Relaxed structures from a DFT study of BBB adsorbed on Rh(211)

They can include metastable forms and reference structures, such as a clean host or a free molecule. Learned potentials proposed many of the starting structures, and made any amorphous part.

A slab (B3Rh72), relaxed in rev-vdW-DF2 with the first 36 atoms held:
75
Lattice="10.4379 0 0 -2.0876 10.227 0 0 0 22.5" pbc="T T F"
Rh 9.394 0.852 6
Rh 7.307 2.557 6
Rh 5.219 4.261 6
Rh 3.131 5.966 6
Rh 1.044 7.67 6
Rh -1.044 9.375 6
Rh 3.479 0 6.778
Rh 1.392 1.704 6.778
Rh -0.696 3.409 6.778
Rh 7.654 5.114 6.778
Rh 5.567 6.818 6.778
Rh 3.479 8.523 6.778
Rh 5.915 0.852 7.556
Rh 3.827 2.557 7.556
Rh 1.74 4.261 7.556
Rh -0.348 5.966 7.556
Rh 8.002 7.67 7.556
Rh 5.915 9.375 7.556
Rh 0 0 8.334
Rh 8.35 1.704 8.334
Rh 6.263 3.409 8.334
Rh 4.175 5.114 8.334
Rh 2.088 6.818 8.334
Rh 0 8.523 8.334
Rh 2.436 0.852 9.112
Rh 0.348 2.557 9.112
Rh 8.698 4.261 9.112
Rh 6.611 5.966 9.112
Rh 4.523 7.67 9.112
Rh 2.436 9.375 9.112
Rh 6.959 0 9.89
Rh 4.871 1.704 9.89
Rh 2.783 3.409 9.89
Rh 0.696 5.114 9.89
Rh -1.392 6.818 9.89
Rh 6.959 8.523 9.89
Rh 9.379 0.834 10.645
Rh 7.289 2.539 10.63
Rh -1.053 9.358 10.633
Rh 5.205 4.251 10.653
Rh 3.121 5.953 10.661
Rh 1.034 7.655 10.655
Rh 1.371 1.68 11.41
Rh 9.73 3.39 11.405
Rh 7.634 5.082 11.408
Rh 5.552 6.799 11.41
Rh 3.463 8.505 11.416
Rh 1.379 10.2 11.404
Rh 5.932 0.832 12.201
Rh 3.831 2.555 12.182
Rh 1.734 4.255 12.183
Rh -0.36 5.971 12.176
Rh 8.037 7.685 12.2
Rh 5.92 9.378 12.235
Rh 8.367 1.786 13.026
Rh 6.256 3.366 12.999
Rh 4.17 5.096 13.042
Rh 2.053 6.812 13.034
Rh 0.008 8.525 13.039
Rh 0.075 0.006 13.055
Rh 2.468 0.864 13.718
Rh 8.705 4.3 13.719
Rh 6.62 5.884 13.735
B 6.618 7.955 13.707
Rh 2.416 9.372 13.694
Rh 0.361 2.571 13.75
Rh 4.483 7.606 13.774
B 9.073 0.509 14.425
Rh 4.833 1.67 14.438
Rh 2.757 3.381 14.423
Rh 0.659 5.095 14.427
Rh -1.39 6.826 14.468
Rh 6.991 0.136 14.611
B 5.525 8.545 15.174
Rh 7.46 8.919 15.265

A slab (B3Rh72), relaxed in rev-vdW-DF2 with the first 36 atoms held:
75
Lattice="10.4379 0 0 -2.0876 10.227 0 0 0 22.5" pbc="T T F"
Rh 9.394 0.852 6
Rh 7.307 2.557 6
Rh 5.219 4.261 6
Rh 3.131 5.966 6
Rh 1.044 7.67 6
Rh -1.044 9.375 6
Rh 3.479 0 6.778
Rh 1.392 1.704 6.778
Rh -0.696 3.409 6.778
Rh 7.654 5.114 6.778
Rh 5.567 6.818 6.778
Rh 3.479 8.523 6.778
Rh 5.915 0.852 7.556
Rh 3.827 2.557 7.556
Rh 1.74 4.261 7.556
Rh -0.348 5.966 7.556
Rh 8.002 7.67 7.556
Rh 5.915 9.375 7.556
Rh 0 0 8.334
Rh 8.35 1.704 8.334
Rh 6.263 3.409 8.334
Rh 4.175 5.114 8.334
Rh 2.088 6.818 8.334
Rh 0 8.523 8.334
Rh 2.436 0.852 9.112
Rh 0.348 2.557 9.112
Rh 8.698 4.261 9.112
Rh 6.611 5.966 9.112
Rh 4.523 7.67 9.112
Rh 2.436 9.375 9.112
Rh 6.959 0 9.89
Rh 4.871 1.704 9.89
Rh 2.783 3.409 9.89
Rh 0.696 5.114 9.89
Rh -1.392 6.818 9.89
Rh 6.959 8.523 9.89
Rh 9.362 0.85 10.625
Rh 3.136 5.934 10.625
Rh 1.061 7.644 10.591
Rh -1.073 9.386 10.591
Rh 7.292 2.547 10.659
Rh 5.212 4.245 10.659
Rh 1.374 1.679 11.426
Rh 9.725 3.388 11.417
Rh 7.635 5.09 11.415
Rh 5.549 6.797 11.417
Rh 3.458 8.501 11.426
Rh 1.38 10.213 11.394
Rh 5.885 0.826 12.206
Rh 3.807 2.522 12.206
Rh 1.744 4.26 12.196
Rh -0.355 5.959 12.183
Rh 7.997 7.662 12.183
Rh 5.913 9.379 12.196
Rh -0.006 8.515 12.826
Rh 10.399 0.06 12.994
Rh 8.331 1.724 13.049
Rh 4.198 5.099 13.049
Rh 2.154 6.792 12.994
Rh 6.262 3.408 13.063
Rh 0.33 2.58 13.718
Rh 8.708 4.304 13.722
Rh 6.651 5.984 13.722
Rh 4.549 7.658 13.718
Rh 2.357 0.77 13.914
Rh 2.371 9.281 13.914
Rh 4.838 1.663 14.441
Rh 2.736 3.347 14.429
Rh 4.82 10.169 14.429
Rh 0.729 5.168 14.46
B 0.942 7.361 14.547
Rh 7.005 8.566 14.46
B -1.326 9.213 14.547
Rh -1.204 7.048 14.602
B 0.416 9.032 14.823

A slab (B3Rh72), relaxed in rev-vdW-DF2 with the first 36 atoms held:
75
Lattice="10.4379 0 0 -2.0876 10.227 0 0 0 22.5" pbc="T T F"
Rh 9.394 0.852 6
Rh 7.307 2.557 6
Rh 5.219 4.261 6
Rh 3.131 5.966 6
Rh 1.044 7.67 6
Rh -1.044 9.375 6
Rh 3.479 0 6.778
Rh 1.392 1.704 6.778
Rh -0.696 3.409 6.778
Rh 7.654 5.114 6.778
Rh 5.567 6.818 6.778
Rh 3.479 8.523 6.778
Rh 5.915 0.852 7.556
Rh 3.827 2.557 7.556
Rh 1.74 4.261 7.556
Rh -0.348 5.966 7.556
Rh 8.002 7.67 7.556
Rh 5.915 9.375 7.556
Rh 0 0 8.334
Rh 8.35 1.704 8.334
Rh 6.263 3.409 8.334
Rh 4.175 5.114 8.334
Rh 2.088 6.818 8.334
Rh 0 8.523 8.334
Rh 2.436 0.852 9.112
Rh 0.348 2.557 9.112
Rh 8.698 4.261 9.112
Rh 6.611 5.966 9.112
Rh 4.523 7.67 9.112
Rh 2.436 9.375 9.112
Rh 6.959 0 9.89
Rh 4.871 1.704 9.89
Rh 2.783 3.409 9.89
Rh 0.696 5.114 9.89
Rh -1.392 6.818 9.89
Rh 6.959 8.523 9.89
Rh 9.38 0.833 10.645
Rh 7.292 2.544 10.633
Rh -1.058 9.354 10.63
Rh 5.206 4.248 10.655
Rh 3.121 5.952 10.661
Rh 1.037 7.655 10.653
Rh 1.375 1.688 11.405
Rh 9.722 3.384 11.41
Rh 7.631 5.096 11.404
Rh 5.553 6.798 11.416
Rh 3.464 8.505 11.41
Rh 1.364 10.2 11.408
Rh 5.923 0.888 12.199
Rh 3.835 2.546 12.176
Rh 1.734 4.254 12.183
Rh -0.351 5.969 12.182
Rh 7.978 7.683 12.202
Rh 5.917 9.38 12.234
Rh 0.077 0.032 13.027
Rh 6.263 3.418 13.039
Rh 4.176 5.077 13.034
Rh 2.071 6.809 13.042
Rh -0.041 8.507 13
Rh 8.34 1.78 13.056
Rh 2.472 0.866 13.719
Rh 8.703 4.296 13.718
Rh 6.611 5.946 13.694
Rh 2.353 9.368 13.737
B 4.384 9.777 13.704
Rh 0.358 2.573 13.75
Rh 4.467 7.615 13.772
B 9.123 0.472 14.425
Rh 2.772 3.369 14.427
Rh 0.673 5.082 14.423
Rh 9.02 6.774 14.438
Rh 4.881 1.708 14.468
Rh 7.084 8.584 14.612
B 5.177 8.82 15.175
Rh 7.246 0.564 15.267

A slab (B3Rh72), relaxed in rev-vdW-DF2 with the first 36 atoms held:
75
Lattice="10.4379 0 0 -2.0876 10.227 0 0 0 22.5" pbc="T T F"
Rh 9.394 0.852 6
Rh 7.307 2.557 6
Rh 5.219 4.261 6
Rh 3.131 5.966 6
Rh 1.044 7.67 6
Rh -1.044 9.375 6
Rh 3.479 0 6.778
Rh 1.392 1.704 6.778
Rh -0.696 3.409 6.778
Rh 7.654 5.114 6.778
Rh 5.567 6.818 6.778
Rh 3.479 8.523 6.778
Rh 5.915 0.852 7.556
Rh 3.827 2.557 7.556
Rh 1.74 4.261 7.556
Rh -0.348 5.966 7.556
Rh 8.002 7.67 7.556
Rh 5.915 9.375 7.556
Rh 0 0 8.334
Rh 8.35 1.704 8.334
Rh 6.263 3.409 8.334
Rh 4.175 5.114 8.334
Rh 2.088 6.818 8.334
Rh 0 8.523 8.334
Rh 2.436 0.852 9.112
Rh 0.348 2.557 9.112
Rh 8.698 4.261 9.112
Rh 6.611 5.966 9.112
Rh 4.523 7.67 9.112
Rh 2.436 9.375 9.112
Rh 6.959 0 9.89
Rh 4.871 1.704 9.89
Rh 2.783 3.409 9.89
Rh 0.696 5.114 9.89
Rh -1.392 6.818 9.89
Rh 6.959 8.523 9.89
Rh 7.296 2.535 10.646
Rh -1.063 9.36 10.646
Rh 9.379 0.834 10.651
Rh 5.207 4.245 10.66
Rh 3.118 5.949 10.66
Rh 1.031 7.655 10.66
Rh 1.382 1.687 11.406
Rh 9.727 3.396 11.406
Rh 7.635 5.084 11.403
Rh 5.542 6.802 11.409
Rh 3.469 8.495 11.409
Rh 1.367 10.202 11.403
Rh 5.933 0.831 12.203
Rh 3.844 2.54 12.199
Rh 1.743 4.265 12.188
Rh -0.367 5.979 12.199
Rh 7.978 7.684 12.203
Rh 5.928 9.391 12.266
Rh 0.03 0.04 12.971
Rh 8.384 1.742 12.971
Rh 6.264 3.358 13.023
Rh 4.171 5.104 13.04
Rh 2.079 6.812 13.04
Rh -0.05 8.514 13.023
Rh 2.451 0.854 13.722
Rh 0.364 2.576 13.723
Rh 8.697 4.277 13.722
Rh 6.587 5.881 13.695
Rh 2.357 9.335 13.695
Rh 4.587 7.748 13.81
B 6.809 7.901 14.005
B 4.291 9.955 14.006
Rh 2.763 3.37 14.427
Rh 0.662 5.086 14.427
Rh 4.907 1.642 14.46
Rh 8.977 6.841 14.46
B 5.87 9.32 14.57
Rh 7.488 0.957 15.148
Rh 7.789 9.233 15.149

A slab (B3Rh72), relaxed in rev-vdW-DF2 with the first 36 atoms held:
75
Lattice="10.4379 0 0 -2.0876 10.227 0 0 0 22.5" pbc="T T F"
Rh 9.394 0.852 6
Rh 7.307 2.557 6
Rh 5.219 4.261 6
Rh 3.131 5.966 6
Rh 1.044 7.67 6
Rh -1.044 9.375 6
Rh 3.479 0 6.778
Rh 1.392 1.704 6.778
Rh -0.696 3.409 6.778
Rh 7.654 5.114 6.778
Rh 5.567 6.818 6.778
Rh 3.479 8.523 6.778
Rh 5.915 0.852 7.556
Rh 3.827 2.557 7.556
Rh 1.74 4.261 7.556
Rh -0.348 5.966 7.556
Rh 8.002 7.67 7.556
Rh 5.915 9.375 7.556
Rh 0 0 8.334
Rh 8.35 1.704 8.334
Rh 6.263 3.409 8.334
Rh 4.175 5.114 8.334
Rh 2.088 6.818 8.334
Rh 0 8.523 8.334
Rh 2.436 0.852 9.112
Rh 0.348 2.557 9.112
Rh 8.698 4.261 9.112
Rh 6.611 5.966 9.112
Rh 4.523 7.67 9.112
Rh 2.436 9.375 9.112
Rh 6.959 0 9.89
Rh 4.871 1.704 9.89
Rh 2.783 3.409 9.89
Rh 0.696 5.114 9.89
Rh -1.392 6.818 9.89
Rh 6.959 8.523 9.89
Rh 9.4 0.859 10.629
Rh 7.295 2.536 10.654
Rh 5.214 4.246 10.651
Rh 3.115 5.946 10.667
Rh 1.03 7.663 10.651
Rh -1.062 9.36 10.654
Rh 1.379 1.686 11.387
Rh 9.726 3.393 11.387
Rh 7.635 5.082 11.414
Rh 5.525 6.769 11.423
Rh 3.44 8.472 11.423
Rh 1.365 10.202 11.414
Rh 5.893 0.853 12.204
Rh 3.827 2.553 12.185
Rh 1.727 4.246 12.172
Rh -0.351 5.965 12.185
Rh 8.008 7.649 12.204
Rh 5.932 9.396 12.209
Rh 0.019 0.041 13.002
Rh 8.387 1.731 13.002
Rh 6.257 3.377 13.024
Rh 4.157 5.077 13.024
Rh 2.056 6.793 13.025
Rh -0.03 8.51 13.024
B 5.806 7.64 13.37
B 4.237 8.917 13.37
Rh 2.404 0.868 13.7
Rh 0.344 2.552 13.705
Rh 8.72 4.233 13.7
Rh 6.631 5.831 13.839
Rh 2.301 9.368 13.837
Rh 2.729 3.38 14.434
Rh 0.678 5.054 14.434
Rh 4.772 1.721 14.46
Rh -1.355 6.724 14.46
Rh 6.965 0.246 14.604
Rh 4.162 7.226 14.578
Rh 7.202 8.578 14.605
B 5.348 8.676 15.27
